Relaxed structures from a DFT study of these cases:
- an O vacancy with 2 N in place of 2 O beside it near the interface of amorphous Al2O3 on amorphous InGaZnO4
- an O vacancy near the interface of amorphous Al2O3 on amorphous InGaZnO4

They can include metastable forms and reference structures, such as a clean host or a free molecule. Learned potentials proposed many of the starting structures, and made any amorphous part.

A periodic cell (Al52Ga20In20N2O155Zn20, charge +1, net moment 1 μB), relaxed in r2SCAN:
269
Lattice="11 0 0 0 11 0 0 0 25.6374" pbc="T T T"
Ga 8.37 3.835 0.266
O 7.584 9.544 0.31
N 0.157 9.792 0.27
In 2.639 3.962 0.539
Zn 6.838 0.298 0.608
O 5.791 7.221 0.612
Zn 3.59 0.522 0.722
O 9.119 5.425 1.007
O 1.476 7.586 1.032
Ga 5.743 5.329 1.081
In 3.705 7.575 1.079
O 5.827 3.267 1.157
O 3.889 5.448 1.307
In 9.376 9.254 1.258
In 0.112 6.056 1.364
O 3.072 2.199 1.642
O 9.064 2.757 1.593
Zn 10.991 2.825 1.618
O 3.315 9.745 1.605
O 0.398 0.919 1.761
Zn 1.423 9.665 1.81
O 5.586 0.36 2.144
O 1.006 4.34 2.244
O 9.693 7.549 2.542
Ga 5.812 2.126 2.553
O 8.834 10.617 2.752
O 6.458 5.601 2.855
Zn 8.479 5.819 2.866
O 4.422 7.739 3.109
Ga 10.466 0.325 3.223
Ga 2.916 2.017 3.448
In 4.396 9.927 3.442
Zn 8.844 2.865 3.52
O 0.47 9.704 3.548
O 1.091 6.663 3.606
O 7.148 2.005 3.829
O 4.642 2.723 3.889
Zn 5.047 4.746 4.001
Ga 1.387 4.816 4.023
Ga 10.795 7.948 3.998
O 2.991 0.34 4.145
O 9.3 4.594 4.197
Zn 2.938 7.125 4.237
In 6.148 7.418 4.331
O 6.173 9.508 4.428
O 10.105 1.57 4.486
O 1.75 2.963 4.457
In 7.63 10.986 4.482
O 3.237 5.21 4.576
Zn 1.711 10.15 5.031
O 8.017 7.005 5.077
O 3.059 8.796 5.156
Ga 5.777 2.422 5.501
O 6.224 4.233 5.517
Zn 0.14 2.778 5.685
O 10.778 8.065 5.79
O 0.829 4.829 5.883
In 8.296 5.052 5.937
O 8.975 10.17 5.864
O 6.751 1.012 6.144
O 5.168 6.813 6.123
In 2.803 3.977 6.35
O 4.18 2.281 6.561
In 8.797 8.245 6.731
Zn 0.347 6.455 6.757
O 1.034 10.68 6.78
In 3.993 8.261 6.96
Zn 2.805 0.866 7.089
In 9.99 0.41 7.169
O 1.52 2.477 7.206
O 9.764 2.529 7.157
Zn 5.676 5.361 7.379
O 9.469 6.256 7.404
O 4.259 10.36 7.367
O 1.874 7.54 7.609
O 7.464 4.441 7.775
O 7.05 8.8 7.834
Ga 0.949 9.141 7.833
In 6.419 10.83 7.815
O 4.004 4.485 7.995
In 8.054 2.567 8.538
Ga 4.389 2.697 8.517
O 10.223 8.928 8.473
O 8.394 0.37 8.561
O 6.051 1.894 8.685
In 0.253 3.075 8.791
Zn 8.539 5.543 9.021
O 3.326 1.149 9.102
O 4.25 8.279 9.086
O 10.893 1.007 9.322
O 5.965 6.058 9.302
O 1.999 9.693 9.338
Ga 3.9 10.175 9.263
O 9.455 3.856 9.644
Zn 2.293 7.553 9.594
In 6.34 8.116 9.671
Zn 1.612 0.489 9.971
O 1.665 3.917 10.022
O 5.655 10.412 9.972
Ga 10.023 7.965 10.082
O 8.352 7.107 10.215
O 4.527 3.385 10.37
Ga 4.713 5.251 10.358
O 0.51 6.97 10.427
In 9.341 0.243 10.536
Zn 5.988 1.436 10.599
O 7.922 1.783 10.73
O 3.21 6.362 10.79
Ga 2.856 2.981 11.15
O 9.784 9.376 11.311
O 2.085 1.381 11.581
In 1.269 5.378 11.645
In 9.157 3.123 11.689
O 3.432 9.316 11.812
O 5.415 5.891 12.043
Zn 7.489 6.374 11.954
Ga 4.239 7.474 11.998
O 5.945 8.411 11.986
Zn 5.102 10.301 12.245
O 5.167 1.223 12.297
O 10.92 3.841 12.293
O 10.098 1.079 12.498
O 2.841 4.158 12.531
O 8.044 4.653 12.451
Ga 0.915 1.248 12.962
Ga 9.828 8.873 13.098
O 8.325 7.733 13.251
Ga 2.308 9.112 13.282
Zn 4.345 4.829 13.424
O 0.571 8.245 13.435
O 3.235 7.343 13.52
Ga 5.951 2.016 13.71
O 7.814 2.218 13.798
O 0.823 5.59 13.782
Ga 6.716 8.439 13.8
O 1.5 10.743 13.841
O 6.301 10.198 14.049
O 5.864 3.817 14.062
Al 0.066 4.041 14.079
Al 7.729 4.095 14.088
O 0.886 2.475 14.287
O 9.498 9.952 14.54
In 9.302 1.056 14.738
Al 0.704 7.01 14.722
O 9.435 3.935 14.842
O 7.426 5.593 15.063
O 3.091 9.24 15.091
O 5.698 7.602 15.213
O 4.094 5.684 15.325
Al 3.665 7.519 15.312
O 5.34 1.437 15.395
O 10.216 7.259 15.617
Al 1.908 10.447 15.586
Al 6.21 10.92 15.663
O 3.041 3.365 15.78
Al 5.79 5.675 15.83
O 1.992 6.815 15.896
Al 1.347 2.488 16.046
Al 8.657 6.481 16.013
O 0.667 4.239 16.133
Al 2.456 5.018 16.051
Al 9.785 9.006 16.051
O 7.86 0.282 16.215
O 2.204 0.988 16.279
O 8.149 8.233 16.293
O 0.433 9.697 16.326
O 10.47 1.879 16.366
Al 4.577 2.754 16.383
Al 9.782 3.568 16.655
O 5.706 4.1 16.794
O 5.522 9.746 16.768
Al 6.484 8.198 16.907
O 8.052 2.836 17.202
O 8.919 5.164 17.206
O 3.974 7.671 17.28
O 6.617 6.377 17.37
Al 7.255 4.348 17.618
Al 7.907 1.177 17.739
O 2.686 10.175 17.686
O 2.553 5.168 17.843
Al 4.153 9.333 17.786
O 4.24 1.947 17.899
Al 0.932 9.623 18.033
Al 2.605 1.053 18.126
O 1.48 2.535 18.063
Al 2.615 6.889 18.144
O 10.296 3.494 18.504
O 1.308 7.987 18.508
O 10.116 9.105 18.484
O 6.452 0.58 18.559
Al 1.124 4.293 18.557
O 6.757 8.501 18.673
O 9.315 0.853 18.753
Al 10.88 1.794 18.774
O 0.108 5.76 18.801
O 0.818 0.184 18.871
Al 7.19 6.785 19.12
Al 9.457 5.049 19.201
Al 10.65 7.446 19.218
O 7.474 4.76 19.335
Al 5.093 1.548 19.422
O 8.928 6.84 19.367
O 4.55 9.372 19.552
Al 9.463 10.317 19.626
Al 6.365 10.016 19.661
O 3.303 0.915 19.866
O 3.201 6.873 19.921
O 5.83 6.366 20.227
O 1.856 4.176 20.275
O 5.981 2.828 20.399
O 7.94 10.285 20.416
O 0.432 1.83 20.566
Al 4.874 7.809 20.638
O 2.129 9.68 20.747
Al 0.959 0.077 20.764
O 5.539 0.377 20.808
Al 6.151 4.636 20.773
O 9.843 4.698 20.916
Al 2.961 5.389 20.934
O 0.214 7.452 20.925
Al 3.784 10.514 20.892
O 10.413 10.278 21.074
Al 1.995 7.9 21.179
O 6.191 8.794 21.339
Al 1.3 2.993 21.482
O 4.363 4.551 21.585
Al 6.58 1.72 21.777
Al 0.12 5.773 21.816
O 3.701 8.194 21.938
Al 7.461 9.743 22.018
O 1.904 6.212 22.072
O 8.25 2.407 22.207
O 7.222 4.933 22.255
Al 8.894 4.233 22.352
O 2.655 2.391 22.527
O 1.038 0.163 22.593
O 0.493 4.002 22.657
O 3.865 10.902 22.718
O 6.932 0.21 22.924
Al 4.099 3.376 22.908
O 8.838 9.169 22.851
Al 10.467 10.168 22.911
O 9.795 5.976 23.023
O 5.603 2.477 23.082
Al 2.453 0.768 23.339
Al 9.38 7.607 23.489
O 5.173 6.494 23.581
Al 4.276 7.948 23.566
Al 6.722 5.821 23.723
Al 5.343 10.872 23.698
Al 8.677 1.763 23.828
N 0.046 8.478 23.765
O 9.938 0.552 24.106
O 9.327 3.576 24.164
O 5.513 9.162 24.16
O 7.781 7.199 24.254
Al 0.127 3.893 24.352
O 4.065 3.539 24.668
O 2.995 8.197 24.717
O 2.141 0.46 25.008
Al 5.719 2.694 24.994
O 5.147 0.868 25.141
O 7.483 1.982 25.142
O 6.775 4.657 25.104
Al 1.286 8.443 25.084
Al 6.681 8.263 25.176
O 0.53 2.493 25.324
O 1.001 5.088 25.282
Al 0.39 0.667 25.49

A periodic cell (Al52Ga20In20N2O155Zn20, charge +1, net moment 1 μB), relaxed in r2SCAN:
269
Lattice="11 0 0 0 11 0 0 0 25.6374" pbc="T T T"
Ga 8.422 3.842 0.162
N 0.103 9.691 0.211
O 7.589 9.464 0.264
In 2.682 3.911 0.568
O 5.778 7.143 0.595
Zn 6.799 0.183 0.693
Zn 3.529 0.45 0.727
O 9.102 5.459 0.943
O 1.442 7.522 0.903
Ga 5.739 5.26 1.112
In 3.672 7.521 1.092
O 5.786 3.2 1.173
In 0.114 6.003 1.287
In 9.37 9.183 1.274
O 3.892 5.398 1.36
Zn 10.974 2.792 1.548
O 3.025 2.132 1.646
O 9.036 2.805 1.552
O 3.252 9.704 1.645
O 0.329 0.884 1.716
Zn 1.348 9.598 1.76
O 5.556 0.302 2.187
O 0.956 4.303 2.248
Ga 5.8 2.075 2.574
O 9.661 7.504 2.563
O 8.779 10.597 2.708
Zn 8.488 5.771 2.827
O 6.463 5.554 2.863
O 4.417 7.699 3.103
Ga 10.423 0.296 3.193
Ga 2.892 1.982 3.464
Zn 8.829 2.851 3.481
O 0.427 9.676 3.528
In 4.343 9.881 3.481
O 1.104 6.654 3.568
O 7.149 1.972 3.822
O 4.622 2.685 3.891
Zn 5.029 4.714 4.004
Ga 1.356 4.799 4.008
Ga 10.786 7.904 3.99
O 2.961 0.318 4.186
O 9.284 4.572 4.187
Zn 2.938 7.087 4.249
In 6.14 7.384 4.333
O 6.147 9.471 4.435
O 10.081 1.549 4.452
O 1.728 2.944 4.456
In 7.601 10.954 4.477
O 3.218 5.174 4.568
Zn 1.659 10.107 5.018
O 7.993 6.98 5.106
O 3.037 8.773 5.146
Ga 5.741 2.396 5.516
O 6.201 4.202 5.522
Zn 0.111 2.754 5.665
O 10.767 8.04 5.779
O 8.963 10.151 5.847
O 0.804 4.821 5.866
In 8.289 5.024 5.934
O 6.706 0.974 6.132
O 5.129 6.785 6.112
In 2.771 3.958 6.344
O 4.143 2.261 6.562
In 8.783 8.227 6.727
Zn 0.334 6.439 6.762
O 1.011 10.659 6.771
In 3.973 8.241 6.963
Zn 2.777 0.838 7.074
O 9.733 2.517 7.141
In 9.967 0.396 7.158
O 1.487 2.461 7.197
Zn 5.653 5.334 7.367
O 9.461 6.236 7.406
O 4.229 10.332 7.372
O 1.859 7.531 7.604
O 7.451 4.428 7.771
O 7.032 8.787 7.828
Ga 0.929 9.13 7.838
In 6.385 10.815 7.819
O 3.974 4.466 7.992
O 8.365 0.362 8.544
In 8.03 2.557 8.537
Ga 4.346 2.679 8.521
O 10.197 8.913 8.46
O 6.019 1.891 8.672
In 0.23 3.056 8.782
Zn 8.53 5.525 9.018
O 3.297 1.128 9.092
O 4.231 8.259 9.094
O 10.871 0.987 9.3
O 5.939 6.041 9.28
O 1.968 9.676 9.345
Ga 3.871 10.152 9.276
Zn 2.266 7.524 9.589
O 9.446 3.843 9.652
In 6.327 8.093 9.662
Zn 1.59 0.485 9.967
O 1.647 3.899 10.016
O 5.635 10.405 9.965
Ga 9.995 7.948 10.07
O 8.325 7.087 10.212
Ga 4.69 5.242 10.342
O 4.491 3.377 10.38
O 0.471 6.931 10.385
In 9.309 0.233 10.513
Zn 5.959 1.436 10.588
O 7.891 1.787 10.707
O 3.183 6.338 10.787
Ga 2.83 2.984 11.181
O 9.744 9.364 11.28
O 2.072 1.373 11.581
In 1.196 5.331 11.611
In 9.136 3.093 11.701
O 3.426 9.325 11.778
O 5.405 5.881 12.025
Zn 7.489 6.378 11.97
Ga 4.226 7.471 11.968
O 5.935 8.405 11.978
Zn 5.094 10.301 12.226
O 5.143 1.224 12.287
O 10.964 3.66 12.302
O 10.06 1.014 12.456
O 8.098 4.674 12.479
O 2.787 4.157 12.576
Ga 0.862 1.244 12.927
Ga 9.812 8.931 13.081
O 8.319 7.771 13.258
Ga 2.31 9.135 13.262
Zn 4.33 4.841 13.42
O 0.56 8.291 13.382
O 3.239 7.361 13.492
O 0.573 5.617 13.639
Ga 5.942 2.014 13.692
O 7.807 2.209 13.764
Ga 6.697 8.452 13.792
O 1.507 10.76 13.825
O 5.858 3.817 14.043
O 6.286 10.212 14.041
Al 0.031 4.006 14.098
Al 7.713 4.092 14.095
O 0.706 2.349 14.36
O 9.518 10.011 14.541
Al 0.661 7.01 14.616
In 9.335 1.134 14.774
O 9.395 3.844 14.875
O 7.427 5.606 15.065
O 3.09 9.257 15.076
O 5.718 7.62 15.229
O 4.104 5.7 15.322
Al 3.628 7.526 15.297
O 5.333 1.457 15.388
O 10.211 7.285 15.565
Al 1.902 10.462 15.572
Al 6.207 10.941 15.649
O 1.964 6.793 15.739
O 3.032 3.389 15.762
Al 5.792 5.715 15.842
O 0.656 4.266 15.999
Al 2.434 5.051 16.041
Al 8.666 6.513 15.995
Al 9.814 9.02 16.01
Al 1.351 2.516 16.068
O 7.847 0.341 16.208
O 2.192 1.001 16.282
O 8.177 8.264 16.316
O 0.446 9.7 16.347
Al 4.578 2.786 16.373
O 10.486 1.922 16.558
Al 9.765 3.624 16.705
O 5.713 4.131 16.8
O 5.539 9.767 16.774
Al 6.508 8.227 16.913
O 8.046 2.873 17.241
O 8.93 5.215 17.194
O 3.948 7.687 17.253
O 6.624 6.4 17.401
Al 7.271 4.403 17.629
Al 7.881 1.207 17.749
O 2.708 10.188 17.697
O 2.481 5.22 17.818
Al 4.168 9.341 17.786
O 4.239 1.961 17.885
O 1.509 2.614 18.037
Al 2.595 1.068 18.113
Al 0.971 9.607 18.058
Al 2.713 6.891 18.272
O 1.353 7.957 18.533
O 6.448 0.582 18.6
Al 10.854 1.825 18.614
O 10.284 3.563 18.565
O 10.18 9.112 18.554
Al 1.158 4.317 18.67
O 6.775 8.532 18.684
O 0.843 0.245 18.8
O 9.287 0.866 18.753
O 0.125 5.749 19
Al 7.225 6.831 19.143
Al 10.702 7.463 19.298
Al 5.067 1.544 19.408
O 7.511 4.754 19.365
Al 9.461 5.08 19.357
O 8.95 6.867 19.405
O 4.564 9.384 19.567
Al 9.469 10.343 19.611
Al 6.372 10.016 19.698
O 3.326 0.914 19.869
O 3.484 6.756 19.872
O 1.96 4.213 20.318
O 5.963 6.41 20.33
O 5.957 2.838 20.376
O 0.455 1.954 20.456
O 7.966 10.253 20.45
Al 4.854 7.795 20.649
Al 0.98 0.227 20.68
Al 6.143 4.654 20.762
O 2.073 9.772 20.76
O 5.561 0.376 20.858
Al 3.747 10.478 20.913
Al 3.012 5.472 20.989
O 0.132 7.489 21.021
O 10.434 10.419 21.03
O 9.714 4.855 21.176
O 6.201 8.796 21.382
Al 1.355 3.013 21.479
O 4.408 4.569 21.62
Al 6.508 1.712 21.708
Al 1.741 8.175 21.673
O 3.676 8.302 21.938
Al 0.182 5.837 21.966
Al 7.538 9.66 22.034
O 1.957 6.316 22.092
O 8.207 2.225 22.202
O 7.174 4.8 22.294
Al 8.758 3.941 22.355
O 1.028 0.443 22.509
O 2.71 2.432 22.53
O 0.569 4.054 22.642
O 3.859 10.918 22.74
Al 10.607 10.262 22.8
Al 4.144 3.379 22.919
O 9.002 9.119 22.851
O 7.031 0.115 23.024
O 5.601 2.377 23.087
N 0.828 8.855 23.215
Al 2.463 0.831 23.346
Al 9.194 7.528 23.438
O 10.403 6.393 23.474
O 5.088 6.45 23.544
Al 4.26 7.944 23.551
Al 8.375 1.262 23.741
Al 6.596 5.705 23.716
Al 5.332 10.838 23.712
O 9.876 0.415 24.044
O 9.309 3.834 24.082
O 7.662 7.119 24.136
O 5.523 9.126 24.142
Al 0.112 3.87 24.311
O 4.107 3.499 24.68
O 3.063 8.21 24.774
O 2.088 0.418 24.988
Al 5.725 2.626 25.034
Al 1.311 8.498 24.984
O 7.483 1.904 25.123
O 6.732 4.59 25.113
O 5.138 0.799 25.176
O 0.356 2.4 25.233
Al 6.634 8.199 25.173
O 1.08 4.941 25.303
Al 0.315 0.594 25.472

A periodic cell (Al52Ga20In20N2O155Zn20, charge +1, net moment 1 μB), relaxed in r2SCAN:
269
Lattice="11 0 0 0 11 0 0 0 25.6374" pbc="T T T"
Ga 8.343 3.894 0.314
N 0.212 9.871 0.254
O 7.587 9.541 0.385
In 2.597 3.966 0.527
Zn 6.909 0.318 0.709
Zn 3.581 0.545 0.726
O 5.76 7.203 0.657
O 1.489 7.656 0.911
In 3.685 7.583 1.038
Ga 5.698 5.319 1.125
O 9.106 5.445 1.071
O 5.834 3.269 1.202
In 9.44 9.305 1.188
O 3.847 5.447 1.315
In 0.11 6.147 1.32
O 9.042 2.782 1.62
O 3.318 9.798 1.62
O 3.113 2.215 1.66
Zn 10.951 2.933 1.656
O 0.395 1.046 1.811
Zn 1.418 9.684 1.806
O 1.014 4.426 2.21
O 5.733 0.336 2.313
O 9.707 7.605 2.507
Ga 5.795 2.145 2.598
O 8.824 10.703 2.663
O 6.445 5.589 2.88
Zn 8.492 5.864 2.934
O 4.383 7.742 3.082
Ga 10.445 0.364 3.222
Ga 2.884 2.042 3.459
O 0.457 9.755 3.542
In 4.335 9.922 3.481
Zn 8.845 2.884 3.552
O 1.087 6.725 3.56
O 7.152 2.081 3.858
O 4.617 2.736 3.921
Zn 5.033 4.745 4.017
Ga 1.395 4.878 3.995
Ga 10.782 8 3.977
O 2.965 0.38 4.185
O 9.35 4.588 4.236
Zn 2.919 7.154 4.217
In 6.104 7.389 4.319
In 7.479 10.97 4.318
O 1.702 3.021 4.417
O 6.086 9.461 4.486
O 10.113 1.524 4.598
O 3.235 5.242 4.579
O 7.998 6.967 5.021
O 3.015 8.827 5.133
Zn 1.672 10.19 5.051
Ga 5.757 2.445 5.526
O 6.208 4.256 5.545
Zn 0.134 2.935 5.677
O 8.853 10.126 5.684
O 10.731 8.101 5.764
O 0.855 4.921 5.871
In 8.296 5.039 5.957
O 6.693 0.979 6.073
O 5.127 6.837 6.128
In 2.804 4.051 6.376
O 4.16 2.34 6.582
In 8.756 8.262 6.687
In 9.858 0.544 6.776
Zn 0.326 6.526 6.765
O 0.926 10.75 6.758
In 3.944 8.296 6.944
Zn 2.764 0.926 7.079
O 9.741 2.647 7.111
O 1.509 2.547 7.188
O 4.211 10.397 7.335
Zn 5.668 5.396 7.38
O 9.443 6.28 7.392
O 1.821 7.637 7.602
O 7.442 4.455 7.794
O 7.041 8.821 7.827
In 6.412 10.846 7.772
Ga 0.872 9.242 7.858
O 4.001 4.525 8.04
O 8.45 0.422 8.393
In 8.06 2.584 8.539
Ga 4.387 2.718 8.532
O 10.163 8.921 8.472
O 6.051 1.902 8.668
In 0.243 3.089 8.793
Zn 8.529 5.55 9.021
O 3.314 1.175 9.094
O 4.217 8.317 9.069
Ga 3.88 10.214 9.227
O 5.939 6.098 9.288
O 1.967 9.742 9.337
O 10.92 1.098 9.409
Zn 2.259 7.594 9.581
O 9.447 3.87 9.655
In 6.312 8.144 9.663
O 5.65 10.427 9.929
Zn 1.619 0.529 10.006
O 1.68 3.918 10.016
Ga 9.991 7.938 10.055
O 8.318 7.098 10.216
Ga 4.672 5.27 10.307
In 9.352 0.199 10.399
O 4.526 3.397 10.384
O 0.483 6.954 10.399
Zn 5.996 1.414 10.59
O 7.938 1.727 10.675
O 3.182 6.382 10.765
Ga 2.857 2.992 11.173
O 9.754 9.367 11.265
O 2.142 1.374 11.627
In 1.228 5.355 11.612
In 9.162 3.058 11.684
O 3.397 9.321 11.81
Zn 7.47 6.332 11.933
O 5.399 5.9 12.012
Ga 4.21 7.479 11.975
O 5.905 8.435 11.971
O 5.165 1.222 12.292
O 10.956 3.726 12.276
Zn 5.055 10.309 12.255
O 8.056 4.615 12.435
O 10.074 1.042 12.502
O 2.816 4.18 12.547
Ga 0.891 1.242 12.935
Ga 9.793 8.871 13.044
O 8.293 7.723 13.224
Ga 2.278 9.103 13.277
Zn 4.351 4.838 13.394
O 0.537 8.245 13.412
O 3.216 7.342 13.505
Ga 5.915 2.012 13.727
O 0.703 5.587 13.698
O 7.779 2.189 13.788
Ga 6.681 8.427 13.774
O 1.467 10.728 13.835
O 5.853 3.817 14.055
Al 0.067 3.996 14.069
Al 7.72 4.069 14.072
O 6.266 10.184 14.056
O 0.867 2.415 14.307
O 9.475 9.948 14.489
In 9.309 1.06 14.702
Al 0.666 6.982 14.67
O 9.421 3.87 14.816
O 7.415 5.564 15.068
O 3.045 9.218 15.113
O 5.685 7.587 15.21
O 4.075 5.659 15.315
Al 3.624 7.488 15.299
O 5.329 1.428 15.431
O 10.193 7.24 15.588
Al 1.848 10.427 15.571
Al 6.213 10.911 15.66
O 3.032 3.323 15.81
Al 5.769 5.649 15.824
O 1.956 6.768 15.833
O 0.65 4.215 16.048
Al 2.431 4.984 16.036
Al 8.641 6.466 16.012
Al 9.762 8.99 15.964
Al 1.344 2.456 16.06
O 7.867 0.266 16.207
O 2.179 0.937 16.316
O 8.146 8.227 16.276
O 0.381 9.683 16.345
O 10.457 1.852 16.404
Al 4.549 2.714 16.453
Al 9.775 3.558 16.629
O 5.673 4.082 16.819
O 5.529 9.737 16.783
Al 6.491 8.182 16.894
O 8.044 2.841 17.169
O 8.914 5.142 17.188
O 3.928 7.64 17.258
O 6.604 6.378 17.373
Al 7.237 4.342 17.615
Al 7.933 1.195 17.707
Al 4.128 9.302 17.741
O 2.491 5.143 17.817
O 2.659 10.125 17.75
O 4.188 1.893 17.977
O 1.478 2.531 18.065
Al 0.892 9.588 18.057
Al 2.558 0.991 18.171
Al 2.582 6.853 18.156
O 6.462 0.651 18.542
O 10.285 3.493 18.479
O 1.258 7.935 18.5
Al 1.131 4.266 18.625
O 10.123 9.122 18.59
Al 10.86 1.796 18.738
O 6.822 8.529 18.667
O 9.29 0.855 18.785
O 0.822 0.188 18.865
O 0.118 5.72 18.922
Al 7.202 6.812 19.135
Al 9.435 5.007 19.19
O 8.921 6.781 19.235
Al 10.604 7.424 19.199
O 7.427 4.711 19.342
Al 5.018 1.497 19.511
O 4.644 9.305 19.495
Al 6.415 10.119 19.498
Al 9.469 10.342 19.691
O 3.301 6.748 19.829
O 3.245 0.776 19.975
O 5.86 6.401 20.224
O 1.857 4.205 20.326
Al 4.687 7.682 20.387
O 0.447 1.909 20.504
O 5.909 2.776 20.479
O 7.906 10.214 20.453
Al 1.058 0.178 20.732
O 5.555 0.238 20.797
Al 6.104 4.638 20.772
O 9.733 4.662 20.927
O 2.082 9.608 20.863
Al 2.889 5.473 20.979
O 10.848 7.48 20.967
Al 3.82 10.308 21.036
O 10.44 10.435 21.121
Al 1.288 3.017 21.519
O 4.33 4.62 21.598
Al 1.341 8.166 21.65
Al 6.587 1.685 21.832
Al 10.974 5.775 21.778
O 4.256 8.553 21.839
O 7.373 8.033 21.886
O 1.779 6.403 21.993
Al 7.749 9.712 22.136
O 8.235 2.414 22.266
O 7.117 4.915 22.297
Al 8.796 4.255 22.385
O 1.113 0.439 22.53
O 2.685 2.514 22.55
O 0.474 4.093 22.653
O 3.917 10.976 22.807
O 6.965 0.148 22.913
Al 4.143 3.438 22.932
O 9.659 6.058 22.973
Al 8.689 7.528 22.956
Al 10.625 10.372 22.955
O 5.601 2.444 23.128
O 9.161 9.277 23.16
N 0.774 8.877 23.269
Al 2.529 0.902 23.359
Al 4.376 8.04 23.525
O 4.982 6.444 23.608
Al 6.549 5.808 23.761
Al 5.401 10.881 23.777
Al 8.731 1.851 23.895
O 10.052 0.715 24.154
O 9.326 3.644 24.197
O 5.599 9.176 24.218
Al 0.127 3.973 24.36
O 7.653 7.105 24.351
O 4.078 3.538 24.699
O 3.094 8.334 24.681
O 2.155 0.542 25.007
Al 5.736 2.707 25.043
Al 1.372 8.652 25.008
O 6.709 4.62 25.117
O 5.205 0.863 25.239
O 7.509 1.993 25.177
O 0.99 5.195 25.245
Al 6.693 8.253 25.278
O 0.609 2.616 25.373
Al 0.434 0.765 25.564
